Relaxed structures: Ti2Pt3

A uniaxial stress strained Ti2Pt3 along [001]. Positive strain is tensile. Indices refer to the conventional cell of the ordered crystal (Cmcm). The atoms and the rest of the lattice relaxed, so that the only stress is the imposed one.

Ti2Pt3 (Cmcm), relaxed in PBEsol (VASP):
{"group": "Cmcm", "cell": {"a": 14.033, "b": 4.736, "c": 4.589}, "sites": [["Pt", "4c", 0, 0.3045, 0.25], ["Pt", "8g", 0.1946, 0.2948, 0.25], ["Ti", "8g", 0.108, 0.2178, 0.75]]}

Ti2Pt3 (Cmcm), +0.8% uniaxial strain along [001], relaxed in r2SCAN (VASP):
{"group": "Cmcm", "cell": {"a": 14.173, "b": 4.738, "c": 4.671}, "sites": [["Pt", "4c", 0, 0.3002, 0.25], ["Pt", "8g", 0.1936, 0.285, 0.25], ["Ti", "8g", 0.1087, 0.225, 0.75]]}

Ti2Pt3 (Cmcm), +0.8% uniaxial strain along [001], relaxed in PBEsol (VASP):
{"group": "Cmcm", "cell": {"a": 14.011, "b": 4.722, "c": 4.626}, "sites": [["Pt", "4c", 0, 0.3036, 0.25], ["Pt", "8g", 0.1946, 0.293, 0.25], ["Ti", "8g", 0.1081, 0.2188, 0.75]]}

Ti2Pt3 (Cmcm), +1.6% uniaxial strain along [001], relaxed in r2SCAN (VASP):
{"group": "Cmcm", "cell": {"a": 14.153, "b": 4.725, "c": 4.708}, "sites": [["Pt", "4c", 0, 0.299, 0.25], ["Pt", "8g", 0.1936, 0.2833, 0.25], ["Ti", "8g", 0.1089, 0.2259, 0.75]]}

Ti2Pt3 (Cmcm), +1.6% uniaxial strain along [001], relaxed in PBEsol (VASP):
{"group": "Cmcm", "cell": {"a": 13.996, "b": 4.709, "c": 4.663}, "sites": [["Pt", "4c", 0, 0.3025, 0.25], ["Pt", "8g", 0.1946, 0.2908, 0.25], ["Ti", "8g", 0.1083, 0.2199, 0.75]]}

Ti2Pt3 (Cmcm), +2.4% uniaxial strain along [001], relaxed in r2SCAN (VASP):
{"group": "Cmcm", "cell": {"a": 14.134, "b": 4.712, "c": 4.746}, "sites": [["Pt", "4c", 0, 0.2977, 0.75], ["Pt", "8g", 0.1937, 0.2813, 0.75], ["Ti", "8g", 0.1091, 0.227, 0.25]]}

Ti2Pt3 (Cmcm), +2.4% uniaxial strain along [001], relaxed in PBEsol (VASP):
{"group": "Cmcm", "cell": {"a": 13.979, "b": 4.696, "c": 4.699}, "sites": [["Pt", "4c", 0, 0.3014, 0.75], ["Pt", "8g", 0.1946, 0.2889, 0.75], ["Ti", "8g", 0.1084, 0.221, 0.25]]}

Ti2Pt3 (Cmcm), +2.4% uniaxial strain along [001], other dimensions held, relaxed in r2SCAN (VASP):
{"group": "Cmcm", "cell": {"a": 14.196, "b": 4.751, "c": 4.746}, "sites": [["Pt", "4c", 0, 0.2994, 0.25], ["Pt", "8g", 0.1935, 0.2813, 0.25], ["Ti", "8g", 0.1093, 0.2279, 0.75]]}

Ti2Pt3 (Cmcm), +2.4% uniaxial strain along [001], other dimensions held, relaxed in PBEsol (VASP):
{"group": "Cmcm", "cell": {"a": 14.034, "b": 4.736, "c": 4.699}, "sites": [["Pt", "4c", 0, 0.3026, 0.25], ["Pt", "8g", 0.1945, 0.2888, 0.25], ["Ti", "8g", 0.1087, 0.222, 0.75]]}
